Relaxed structures: Hf4RhIn

Films of Hf4RhIn with (110) faces were cut to different thicknesses. Each has the bulk's composition, and bare surfaces. Indices refer to the conventional cell of the ordered crystal (P4/mmm). The in-plane lattice was held at the bulk's, and all atoms relaxed.

Hf4RhIn (P4/mmm), relaxed in PBEsol (Quantum ESPRESSO):
{"group": "P4/mmm", "cell": {"a": 3.226, "c": 11.481}, "sites": [["Hf", "2g", 0, 0, 0.3182], ["Hf", "2h", 0.5, 0.5, 0.1417], ["In", "1d", 0.5, 0.5, 0.5], ["Rh", "1a", 0, 0, 0]]}

The (110) surface of Hf4RhIn (P4/mmm), 4.6 Å film, relaxed in r2SCAN (VASP):
12
Lattice="11.5679 0 0 0 4.5877 0 0 0 15.2782" pbc="T T F"
In 5.784 0 6.188
Hf 1.599 0 6.583
Hf 9.968 0 6.583
Rh 0 2.294 6.653
Hf 3.793 2.294 6.694
Hf 7.775 2.294 6.694
Rh 0 0 8.626
Hf 3.793 0 8.584
Hf 7.775 0 8.584
Hf 1.599 2.294 8.695
Hf 9.968 2.294 8.695
In 5.784 2.294 9.09

The (110) surface of Hf4RhIn (P4/mmm), 4.6 Å film, relaxed in PBEsol (Quantum ESPRESSO):
12
Lattice="11.4796 0 0 0 4.5624 0 0 0 15.2782" pbc="T T F"
In 5.74 0 6.223
Hf 1.587 0 6.571
Hf 9.892 0 6.571
Rh 0 2.281 6.66
Hf 3.737 2.281 6.705
Hf 7.743 2.281 6.705
Rh 0 0 8.618
Hf 3.737 0 8.573
Hf 7.743 0 8.573
Hf 1.587 2.281 8.707
Hf 9.892 2.281 8.707
In 5.74 2.281 9.055

The (110) surface of Hf4RhIn (P4/mmm), 6.8 Å film, relaxed in r2SCAN (VASP):
18
Lattice="11.5679 0 0 0 4.5877 0 0 0 17.5564" pbc="T T F"
In 5.784 0 6.207
Hf 1.568 0 6.565
Hf 10 0 6.565
Rh 0 2.294 6.648
Hf 3.772 2.294 6.633
Hf 7.795 2.294 6.633
Rh 0 0 8.778
Hf 3.689 0 8.778
Hf 7.879 0 8.778
Hf 1.653 2.294 8.778
In 5.784 2.294 8.778
Hf 9.915 2.294 8.778
Rh 0 2.294 10.909
Hf 3.772 2.294 10.924
Hf 7.795 2.294 10.924
Hf 1.568 0 10.991
Hf 10 0 10.991
In 5.784 0 11.35

The (110) surface of Hf4RhIn (P4/mmm), 6.8 Å film, relaxed in PBEsol (Quantum ESPRESSO):
18
Lattice="11.4796 0 0 0 4.5624 0 0 0 17.5564" pbc="T T F"
In 5.74 0 6.248
Hf 1.558 0 6.569
Hf 9.921 0 6.569
Rh 0 2.281 6.648
Hf 3.73 2.281 6.642
Hf 7.749 2.281 6.642
Rh 0 0 8.778
Hf 3.662 0 8.778
Hf 7.817 0 8.778
Hf 1.638 2.281 8.778
In 5.74 2.281 8.778
Hf 9.842 2.281 8.778
Rh 0 2.281 10.909
Hf 3.73 2.281 10.915
Hf 7.749 2.281 10.915
Hf 1.558 0 10.987
Hf 9.921 0 10.987
In 5.74 0 11.308

The (110) surface of Hf4RhIn (P4/mmm), 9.1 Å film, relaxed in r2SCAN (VASP):
24
Lattice="11.5679 0 0 0 4.5877 0 0 0 19.8346" pbc="T T F"
In 5.784 0 6.168
Hf 1.556 0 6.579
Hf 10.012 0 6.579
Hf 3.778 2.294 6.579
Hf 7.789 2.294 6.579
Rh 0 2.294 6.656
Rh 0 0 8.749
Hf 3.728 0 8.722
Hf 7.84 0 8.722
Hf 1.689 2.294 8.762
In 5.784 2.294 8.801
Hf 9.879 2.294 8.762
In 5.784 0 11.034
Hf 1.689 0 11.073
Hf 9.879 0 11.073
Rh 0 2.294 11.086
Hf 3.728 2.294 11.113
Hf 7.84 2.294 11.113
Rh 0 0 13.179
Hf 3.778 0 13.256
Hf 7.789 0 13.256
Hf 1.556 2.294 13.256
Hf 10.012 2.294 13.256
In 5.784 2.294 13.667

The (110) surface of Hf4RhIn (P4/mmm), 9.1 Å film, relaxed in PBEsol (Quantum ESPRESSO):
24
Lattice="11.4796 0 0 0 4.5624 0 0 0 19.8346" pbc="T T F"
In 5.74 0 6.247
Hf 1.543 0 6.584
Hf 9.936 0 6.584
Hf 3.727 2.281 6.596
Hf 7.753 2.281 6.596
Rh 0 2.281 6.658
Hf 3.693 0 8.719
Hf 7.786 0 8.719
Rh 0 0 8.752
Hf 1.669 2.281 8.771
In 5.74 2.281 8.812
Hf 9.81 2.281 8.771
In 5.74 0 11.022
Hf 1.669 0 11.063
Hf 9.81 0 11.063
Rh 0 2.281 11.083
Hf 3.693 2.281 11.116
Hf 7.786 2.281 11.116
Rh 0 0 13.177
Hf 3.727 0 13.238
Hf 7.753 0 13.238
Hf 1.543 2.281 13.251
Hf 9.936 2.281 13.251
In 5.74 2.281 13.588
